Relaxed crystal structures

Cu2C5NH12Br3 (P-1), relaxed in r2SCAN+rVV10:
{"group": "P-1", "cell": {"a": 6.245, "b": 8.168, "c": 10.488, "alpha": 74.66, "beta": 88.91, "gamma": 84.34}, "sites": [["N", "2i", 0.1877, 0.271, 0.2285], ["H", "2i", 0.0456, 0.1702, 0.5529], ["H", "2i", 0.0556, 0.8654, 0.6682], ["H", "2i", 0.0714, 0.647, 0.6685], ["H", "2i", 0.1035, 0.3075, 0.1405], ["H", "2i", 0.1971, 0.4508, 0.473], ["H", "2i", 0.2627, 0.071, 0.4819], ["H", "2i", 0.2292, 0.5249, 0.2173], ["H", "2i", 0.2762, 0.1575, 0.2279], ["H", "2i", 0.3887, 0.2983, 0.5711], ["H", "2i", 0.4387, 0.4164, 0.1462], ["H", "2i", 0.4353, 0.7541, 0.6307], ["H", "2i", 0.4481, 0.5346, 0.6404], ["Cu", "2i", -0.0287, 0.881, 0.1073], ["Cu", "2i", 0.4479, 0.1277, 0.9002], ["C", "2i", 0.0366, 0.2366, 0.3429], ["C", "2i", 0.1609, 0.1913, 0.472], ["C", "2i", 0.2999, 0.3323, 0.4778], ["C", "2i", 0.3327, 0.4058, 0.231], ["C", "2i", 0.4541, 0.3613, 0.3612], ["Br", "2i", 0.1962, 0.3739, 0.8962], ["Br", "2i", 0.2759, 0.8637, 0.9116], ["Br", "2i", 0.266, 0.8506, 0.2644]]}

KC3O4N3 (C2/m), relaxed in r2SCAN+rVV10:
{"group": "C2/m", "cell": {"a": 11.727, "b": 9.613, "c": 5.095, "beta": 114.38}, "sites": [["K", "4i", 0.1674, 0, 0.3749], ["C", "4g", 0, 0.4258, 0], ["C", "8j", 0.0815, 0.3887, 0.8667], ["O", "8j", 0.0597, 0.1522, 0.8223], ["O", "8j", 0.1884, 0.2534, 0.6771], ["N", "4i", 0.3705, 0, 0.2077], ["N", "8j", 0.1116, 0.2579, 0.7869]]}

KC3O4N3 (C2/c), relaxed in r2SCAN+rVV10:
{"group": "C2/c", "cell": {"a": 9.482, "b": 8.134, "c": 7.825, "beta": 100.94}, "sites": [["K", "4e", 0, 0.0903, 0.25], ["C", "4e", 0, 0.4653, 0.25], ["C", "8f", 0.0963, 0.3108, 0.6513], ["O", "8f", 0.1146, 0.1721, 0.6042], ["O", "8f", 0.1647, 0.4468, 0.6127], ["N", "4e", 0, 0.6335, 0.25], ["N", "8f", 0.0977, 0.4031, 0.1673]]}

C6H5ON2Cl (P21/c), relaxed in r2SCAN+rVV10:
{"group": "P2_1/c", "cell": {"a": 6.954, "b": 13.51, "c": 9.59, "beta": 135.68}, "sites": [["C", "4e", 0.0165, 0.1239, 0.1947], ["C", "4e", 0.0403, 0.5237, 0.3221], ["C", "4e", 0.149, 0.5431, 0.7232], ["C", "4e", 0.2572, 0.1546, 0.2535], ["C", "4e", 0.3218, 0.2371, 0.7778], ["C", "4e", 0.4336, 0.0803, 0.2976], ["H", "4e", 0.1129, 0.6223, 0.7117], ["H", "4e", 0.1262, 0.6786, 0.3392], ["H", "4e", 0.2255, 0.497, 0.3683], ["H", "4e", 0.3473, 0.2445, 0.5773], ["H", "4e", 0.4164, 0.128, 0.6858], ["O", "4e", 0.3344, 0.1875, 0.893], ["N", "4e", 0.3569, 0.2003, 0.6685], ["N", "4e", 0.3838, 0.5152, 0.7838], ["Cl", "4e", 0.2509, 0.611, 0.1122]]}

Ac(CN2)Cl (P21/m), relaxed in r2SCAN+rVV10:
{"group": "P2_1/m", "cell": {"a": 5.397, "b": 4.193, "c": 7.704, "beta": 100.76}, "sites": [["Ac", "2e", 0.1805, 0.25, 0.2367], ["C", "2e", 0.3456, 0.25, 0.8594], ["N", "2e", 0.123, 0.25, 0.8794], ["N", "2e", 0.5651, 0.25, 0.8438], ["Cl", "2e", 0.7425, 0.25, 0.4536]]}
